Relaxed surfaces of Sr5GeGa2 (I4/mcm)

Miller indices refer to the conventional cell with roughly a = 8.3 Å, c = 15.5 Å. A slab's termination, or an adsorbate's site, needn't be the most stable one. Unless it was free, the lattice is the bulk crystal's, which may come from another functional.

A (112) slab (12 Ga, 6 Ge and 30 Sr atoms, net moment 6.9 μB), relaxed in r2SCAN with the first 18 atoms held:
48
Lattice="9.8961 0 0 0 11.6836 0 0 0 29.546" pbc="T T F"
Sr 6.448 0 12.415
Sr 6.448 5.842 12.415
Sr 8.798 8.763 13.125
Sr 2.854 6.656 13.406
Sr 2.854 10.869 13.406
Ga 5.448 8.763 13.783
Sr 7.836 2.921 14.44
Ge 9.671 0 14.773
Ga 4.723 1.694 14.773
Ga 4.723 4.148 14.773
Ge 9.671 5.842 14.773
Sr 1.61 2.921 15.106
Ga 3.999 8.763 15.763
Sr 6.593 6.656 16.14
Sr 6.593 10.869 16.14
Sr 0.649 8.763 16.421
Sr 2.999 0 17.131
Sr 2.999 5.842 17.131
Sr 1.732 0.896 8.104
Sr 1.733 4.946 8.105
Sr 6.654 0.732 8.762
Sr 6.651 5.109 8.763
Ga 9.205 2.924 9.087
Sr 1.646 8.763 9.814
Ga 8.47 7.552 9.996
Ga 8.478 9.981 10.009
Ge 3.627 6.055 10.315
Sr 5.367 8.765 10.317
Ge 3.622 11.474 10.317
Ga 7.486 2.922 10.992
Sr 4.052 2.921 11.34
Sr 0.132 0.826 11.467
Sr 0.134 5.028 11.468
Sr 9.314 0.826 18.079
Sr 9.312 5.028 18.078
Sr 5.394 2.921 18.206
Ga 1.96 2.922 18.554
Ge 5.819 6.055 19.231
Sr 4.08 8.765 19.229
Ge 5.824 11.474 19.229
Ga 0.976 7.552 19.55
Ga 0.969 9.981 19.537
Sr 7.801 8.763 19.732
Ga 0.241 2.924 20.459
Sr 2.793 0.732 20.784
Sr 2.795 5.109 20.783
Sr 7.715 0.896 21.442
Sr 7.713 4.946 21.441

A (112) slab (12 Ga, 6 Ge and 30 Sr atoms, net moment 8.6 μB), relaxed in r2SCAN with the first 16 atoms held:
48
Lattice="9.8961 0 0 0 11.6836 0 0 0 28.8362" pbc="T T F"
Sr 2.35 2.921 12.415
Sr 6.302 0.814 12.696
Sr 6.302 5.027 12.696
Ga 8.896 2.921 13.073
Sr 1.389 8.763 13.73
Ge 3.224 0 14.063
Ge 3.224 5.842 14.063
Ga 8.172 7.536 14.063
Ga 8.172 9.99 14.063
Sr 5.059 8.763 14.396
Ga 7.447 2.921 15.054
Sr 0.145 0.814 15.43
Sr 0.145 5.027 15.43
Sr 4.097 2.921 15.711
Sr 6.448 0 16.421
Sr 6.448 5.842 16.421
Sr 5.743 8.763 7.813
Sr 9.736 6.58 8.048
Sr 9.736 10.946 8.048
Ga 2.451 8.763 8.448
Sr 4.764 2.921 8.709
Ga 1.667 1.736 9.347
Ga 1.667 4.106 9.347
Ge 6.824 5.853 9.522
Ge 6.824 11.673 9.522
Sr 8.442 2.921 9.702
Ga 0.922 8.763 10.31
Sr 3.623 6.542 10.484
Sr 3.623 10.983 10.484
Sr 7.563 8.763 11.03
Sr 9.874 5.843 11.708
Sr 9.874 11.682 11.708
Sr 8.761 8.763 17.059
Sr 2.869 6.718 17.357
Sr 2.869 10.807 17.357
Ga 5.443 8.763 17.909
Sr 1.499 2.921 18.648
Sr 7.721 2.921 18.602
Ge 9.708 0.001 18.775
Ge 9.708 5.841 18.775
Ga 4.632 1.679 18.895
Ga 4.632 4.163 18.895
Ga 3.795 8.763 19.918
Sr 6.64 6.658 20.109
Sr 6.64 10.867 20.109
Sr 0.427 8.763 20.237
Sr 2.593 0.102 20.863
Sr 2.593 5.74 20.863

A (001) slab (8 Ga, 4 Ge and 20 Sr atoms, net moment 2.8 μB), relaxed in r2SCAN:
32
Lattice="8.2616 0 0 0 8.2616 0 0 0 31.3756" pbc="T T F"
Ge 0 0 8.683
Sr 2.586 1.501 9.351
Sr 6.761 2.586 9.351
Sr 1.501 5.675 9.351
Sr 5.675 6.761 9.351
Ga 4.939 0.917 11.663
Ga 0.917 3.322 11.663
Ga 7.344 4.939 11.663
Ga 3.322 7.344 11.663
Sr 0 0 11.774
Sr 4.131 4.131 11.871
Sr 2.658 1.452 14.052
Sr 6.81 2.658 14.052
Sr 1.452 5.604 14.052
Sr 5.604 6.81 14.052
Ge 0 0 15.714
Ge 4.131 4.131 15.661
Sr 5.583 1.473 17.323
Sr 1.473 2.679 17.323
Sr 6.789 5.583 17.323
Sr 2.679 6.789 17.323
Sr 0 0 19.505
Sr 4.131 4.131 19.601
Ga 3.214 0.808 19.713
Ga 7.453 3.214 19.713
Ga 0.808 5.048 19.713
Ga 5.048 7.453 19.713
Sr 5.632 1.545 22.024
Sr 1.545 2.63 22.024
Sr 6.717 5.632 22.024
Sr 2.63 6.717 22.024
Ge 4.131 4.131 22.692

A (102) slab (16 Ga, 8 Ge and 40 Sr atoms, net moment 12.1 μB), relaxed in r2SCAN:
64
Lattice="8.2616 0 0 0 22.9834 0 0 0 25.2734" pbc="T T F"
Sr 2.829 2.47 7.669
Sr 5.433 13.962 7.669
Ga 3.284 6.087 7.902
Ga 4.977 17.578 7.902
Sr 0.028 5.407 8.063
Sr 8.233 16.899 8.063
Sr 1.68 9.079 8.277
Sr 6.582 20.571 8.277
Sr 6.759 1.817 8.419
Sr 1.503 13.308 8.419
Ga 5.123 4.768 8.649
Ga 3.138 16.259 8.649
Sr 5.568 8.342 8.824
Sr 2.694 19.834 8.824
Ge 3.969 11.324 8.9
Ge 4.293 22.816 8.9
Ga 0.906 3.142 10.366
Ga 7.355 14.633 10.366
Sr 6.745 11.336 10.678
Sr 1.516 22.828 10.678
Sr 4.204 2.436 11.048
Sr 2.582 6.047 11.008
Sr 4.057 13.928 11.048
Sr 5.679 17.538 11.008
Ge 8.21 8.306 11.177
Ge 0.052 19.798 11.177
Sr 2.561 10.506 11.613
Sr 5.7 21.997 11.613
Ga 7.431 1.96 11.713
Sr 6.749 5.286 11.653
Ga 0.831 13.451 11.713
Sr 1.513 16.778 11.653
Ga 3.3 0.236 13.56
Sr 5.643 8.401 13.621
Ga 4.961 11.727 13.56
Sr 2.618 19.893 13.621
Sr 1.57 3.182 13.66
Sr 6.692 14.673 13.66
Ge 4.183 5.381 14.096
Ge 4.079 16.872 14.096
Sr 8.188 11.251 14.226
Sr 0.074 22.743 14.226
Sr 1.548 7.641 14.266
Sr 6.713 19.132 14.266
Sr 5.647 2.351 14.595
Sr 2.614 13.843 14.595
Ga 3.225 10.545 14.907
Ga 5.037 22.037 14.907
Ge 0.162 2.363 16.373
Sr 6.824 5.345 16.45
Ge 8.1 13.855 16.373
Sr 1.437 16.837 16.45
Ga 7.269 8.919 16.625
Ga 0.993 20.411 16.625
Sr 2.628 0.379 16.854
Sr 5.634 11.871 16.854
Sr 2.451 4.608 16.996
Sr 5.811 16.1 16.996
Sr 4.102 8.28 17.21
Sr 4.159 19.772 17.21
Ga 0.847 7.6 17.371
Ga 7.415 19.092 17.371
Sr 1.302 11.217 17.604
Sr 6.96 22.709 17.604

A (103) slab (12 Ga, 6 Ge and 30 Sr atoms, net moment 5.7 μB), relaxed in r2SCAN with the first 19 atoms held:
48
Lattice="8.2616 0 0 -4.1308 14.7437 0 0 0 28.8694" pbc="T T F"
Sr 6.772 2.676 12.176
Sr 2.641 11.162 12.217
Ge 4.131 14.291 12.197
Sr 2.641 1.708 12.8
Ga -0.868 5.913 12.846
Sr 4.131 5.183 13.316
Ga 0.868 4.454 13.786
Sr 5.62 8.658 13.831
Ge 0 10.819 14.435
Sr 1.49 13.948 14.414
Sr 1.49 7.69 14.455
Sr -2.641 12.98 15.038
Ga 4.998 2.441 15.084
Sr 0 1.711 15.554
Ga 3.263 0.982 16.024
Sr 6.772 5.186 16.069
Sr 2.641 4.218 16.693
Ge 4.131 7.347 16.673
Sr 2.641 10.476 16.652
Sr -1.437 9.99 7.784
Sr 2.657 8.929 8.42
Ga -0.883 13.091 8.608
Sr 1.829 1.252 9.142
Sr 4.14 12.527 9.075
Ga 0.943 11.615 9.27
Sr 5.558 0.278 9.798
Sr 5.542 6.007 9.908
Ge 4.063 3.148 10.447
Sr 1.58 5.204 10.546
Ga 5.05 9.468 10.501
Sr -0.037 8.72 11.184
Ga 3.253 7.94 11.48
Sr -1.463 12.217 11.663
Sr -1.439 9.424 17.209
Ga 3.387 13.699 17.387
Sr -0.048 12.953 17.732
Ge -0.058 3.779 18.438
Ga -3.299 12.14 18.407
Sr 5.727 1.634 18.462
Sr 1.557 0.973 19.103
Sr 1.468 6.601 19.094
Ga 0.972 9.948 19.579
Sr 5.948 5.668 19.741
Sr 4.165 9.163 19.831
Ga -0.859 8.593 20.294
Ge -0.016 14.449 20.383
Sr 2.54 12.745 20.574
Sr -1.403 11.806 21.148
